Relaxed structures: Cmcm SrSn(010) on Fm-3m Cu(100)

4 cells of SrSn(010) on 14 of Cu(100), with [100] along [011]; the film is strained by −0.4% and −1.8% in the plane and +0.7% along its normal. The learned potential PET-MAD placed the film on the substrate, for up to three pairs of terminations. DFT then relaxed up to 6 Å on each side of the interface, with the rest of the substrate held and the rest of the film rigid, and the same atoms of each slab alone.

The interface (98 Cu, 16 Sn and 16 Sr atoms), relaxed in r2SCAN+rVV10:
130
Lattice="5.0479 0 0 0 17.6675 0 0 0 35.84" pbc="T T F"
Cu 0 -0.001 7.006
Cu 2.524 -0.001 7.006
Cu 0 2.523 7.006
Cu 2.524 2.523 7.006
Cu 0 5.047 7.006
Cu 2.524 5.047 7.006
Cu 0 7.571 7.006
Cu 2.524 7.571 7.006
Cu 0 10.095 7.006
Cu 2.524 10.095 7.006
Cu 0 12.618 7.006
Cu 2.524 12.618 7.006
Cu 0 15.142 7.006
Cu 2.524 15.142 7.006
Cu 1.261 1.261 8.724
Cu 3.785 1.261 8.724
Cu 1.261 3.784 8.724
Cu 3.785 3.784 8.724
Cu 1.261 6.308 8.724
Cu 3.785 6.308 8.724
Cu 1.261 8.832 8.724
Cu 3.785 8.832 8.724
Cu 1.261 11.356 8.724
Cu 3.785 11.356 8.724
Cu 1.261 13.88 8.724
Cu 3.785 13.88 8.724
Cu 1.261 16.404 8.724
Cu 3.785 16.404 8.724
Cu 0.001 0.001 10.502
Cu 2.525 0.001 10.502
Cu 0.001 2.525 10.502
Cu 2.525 2.525 10.502
Cu 0.001 5.049 10.502
Cu 2.525 5.049 10.502
Cu 0.001 7.573 10.502
Cu 2.525 7.573 10.502
Cu 0.001 10.097 10.502
Cu 2.525 10.097 10.502
Cu 0.001 12.62 10.502
Cu 2.525 12.62 10.502
Cu 0.001 15.145 10.502
Cu 2.525 15.145 10.502
Cu 1.262 1.262 12.256
Cu 3.786 1.262 12.256
Cu 1.262 3.786 12.256
Cu 3.786 3.786 12.256
Cu 1.262 6.31 12.256
Cu 3.786 6.31 12.256
Cu 1.262 8.834 12.256
Cu 3.786 8.834 12.256
Cu 1.262 11.358 12.256
Cu 3.786 11.358 12.256
Cu 1.262 13.882 12.256
Cu 3.786 13.882 12.256
Cu 1.262 16.406 12.256
Cu 3.786 16.406 12.256
Cu 0.008 2.54 14.043
Cu 2.514 2.54 14.043
Cu 0.009 5.029 14.033
Cu 2.516 5.029 14.033
Cu 0.011 7.576 14.041
Cu 2.515 7.576 14.04
Cu 0.008 10.095 14.021
Cu 2.517 10.095 14.021
Cu 0.01 12.617 14.041
Cu 2.515 12.617 14.041
Cu 0.008 15.163 14.032
Cu 2.515 15.163 14.032
Cu 0.008 17.652 14.043
Cu 2.514 17.652 14.043
Cu 3.784 1.264 15.74
Cu 3.787 6.274 15.747
Cu 3.786 13.922 15.75
Cu 1.261 1.264 15.815
Cu 1.264 6.272 15.814
Cu 1.265 8.875 15.848
Cu 3.787 8.875 15.79
Cu 1.263 11.314 15.842
Cu 3.785 11.314 15.785
Cu 1.263 13.923 15.815
Cu 1.26 3.8 15.906
Cu 3.783 3.802 15.853
Cu 1.26 16.391 15.906
Cu 3.783 16.388 15.851
Cu 2.57 7.566 17.431
Cu 5.012 7.566 17.425
Cu 2.566 12.624 17.421
Cu 5.009 12.623 17.417
Cu 2.558 0.031 17.556
Cu 5.008 0.032 17.555
Cu 2.558 2.493 17.566
Cu 5.011 2.493 17.563
Cu 2.542 5.099 17.676
Cu 5.02 5.1 17.675
Cu 2.535 10.099 17.723
Cu 5.026 10.098 17.721
Cu 2.544 15.094 17.686
Cu 5.023 15.092 17.684
Sn 3.78 1.287 19.915
Sr 1.253 7.916 19.945
Sr 1.254 12.334 19.941
Sr 1.255 3.511 19.991
Sr 1.255 16.733 19.99
Sn 3.778 5.695 20.159
Sn 3.778 10.123 20.223
Sn 3.779 14.553 20.176
Sn 3.777 3.46 22.246
Sn 3.778 16.79 22.248
Sn 3.777 7.896 22.255
Sn 3.777 12.348 22.256
Sr 1.253 1.291 22.997
Sr 1.253 5.687 22.984
Sr 1.253 10.123 22.977
Sr 1.253 14.56 22.985
Sr 3.776 3.497 25.687
Sr 3.776 7.914 25.687
Sr 3.776 12.331 25.687
Sr 3.776 16.748 25.687
Sn 1.251 1.292 26.405
Sn 1.251 5.709 26.405
Sn 1.251 10.126 26.405
Sn 1.251 14.543 26.405
Sn 1.255 3.499 28.37
Sn 1.255 7.916 28.37
Sn 1.255 12.333 28.37
Sn 1.255 16.75 28.37
Sr 3.782 1.289 28.898
Sr 3.782 5.706 28.898
Sr 3.782 10.123 28.898
Sr 3.782 14.54 28.898

The strained slab of Cmcm SrSn(010) alone (16 Sn and 16 Sr atoms), relaxed in r2SCAN+rVV10:
32
Lattice="5.0479 0 0 0 17.6675 0 0 0 22.4" pbc="T T F"
Sr 1.256 3.503 6.629
Sr 1.256 7.919 6.629
Sr 1.256 12.336 6.629
Sr 1.256 16.753 6.629
Sn 3.777 1.296 7.156
Sn 3.777 5.713 7.156
Sn 3.777 10.13 7.156
Sn 3.777 14.547 7.156
Sn 3.773 3.505 9.121
Sn 3.773 7.922 9.121
Sn 3.773 12.338 9.121
Sn 3.773 16.755 9.121
Sr 1.251 1.294 9.844
Sr 1.251 5.71 9.844
Sr 1.251 10.127 9.844
Sr 1.251 14.544 9.844
Sr 3.774 3.496 12.559
Sr 3.774 7.913 12.559
Sr 3.774 12.33 12.559
Sr 3.774 16.747 12.559
Sn 1.249 1.291 13.277
Sn 1.249 5.708 13.277
Sn 1.249 10.124 13.277
Sn 1.249 14.541 13.277
Sn 1.254 3.498 15.243
Sn 1.254 7.914 15.243
Sn 1.254 12.331 15.243
Sn 1.254 16.748 15.243
Sr 3.78 1.288 15.771
Sr 3.78 5.704 15.771
Sr 3.78 10.121 15.771
Sr 3.78 14.538 15.771
